Relaxed point defects in Ge2Ca4S3 (P-3m1)

Each is one defect in a periodic cell, named by the atoms that it adds and removes. Nearby atoms may have rearranged, and its site needn't be the most stable one. Unless it was free, the lattice is the bulk crystal's, which may come from another functional.

One S vacancy (Ca28Ge14S20), relaxed in r2SCAN+rVV10:
62
Lattice="-8.0052 -6.9327 0 10.0065 -3.4664 0 -18.0118 -3.4664 14.7606" pbc="T T T"
Ge -2 -8.088 0.515
Ge 2.001 -8.088 0.526
Ge -4.003 -4.621 0.511
Ge 0 -4.623 0.511
Ge 4.002 -4.623 0.515
Ge 8.006 -4.621 0.511
Ge 2 -1.155 0.515
Ca -2 -10.399 2.471
Ca -8.005 -6.933 2.472
Ca -4.003 -6.931 2.471
Ca 0 -6.932 2.472
Ca -6.003 -3.466 2.472
Ca -2.001 -3.466 2.469
Ca 2 -3.467 2.471
S -8.005 -9.245 4.103
S -4.003 -9.244 4.101
S -10.007 -5.777 4.104
S -6.004 -5.778 4.104
S -2.002 -5.777 4.103
S 2.002 -5.777 4.104
S -4.002 -2.31 4.103
Ca -14.008 -8.088 5.743
Ca -10.006 -8.088 5.743
Ca -6.005 -8.089 5.743
Ca -2.002 -8.087 5.743
Ca -8.005 -4.622 5.743
Ca -4.003 -4.621 5.743
Ca -0.001 -4.623 5.743
S -10.007 -10.399 7.383
S -6.004 -10.404 7.387
S -12.004 -6.93 7.387
S -8.005 -6.929 7.389
S -4.007 -6.931 7.387
S -10.003 -3.469 7.389
S -6.008 -3.468 7.389
Ca -16.01 -9.24 9.024
Ca -12.008 -9.245 9.025
Ca -8.006 -9.243 9.025
Ca -14.009 -5.777 9.026
Ca -10.009 -5.779 9.024
Ca -6.001 -5.779 9.024
Ca -2 -5.777 9.025
S -12.011 -11.555 10.661
S -18.01 -8.091 10.661
S -14.009 -8.09 10.662
S -10.005 -8.086 10.661
S -6.006 -8.087 10.662
S -12.006 -4.621 10.662
Ca -18.007 -10.402 12.287
Ca -14.014 -10.402 12.287
Ca -10.007 -10.399 12.291
Ca -16.009 -6.938 12.292
Ca -12.004 -6.929 12.292
Ca -8.005 -6.927 12.287
Ca -14.014 -3.465 12.292
Ge -18.005 -12.706 14.238
Ge -16.01 -9.251 14.238
Ge -24.023 -9.24 14.238
Ge -20.008 -9.247 14.234
Ge -12.014 -9.246 14.234
Ge -18.011 -5.771 14.234
Ge -14.009 -5.777 14.241
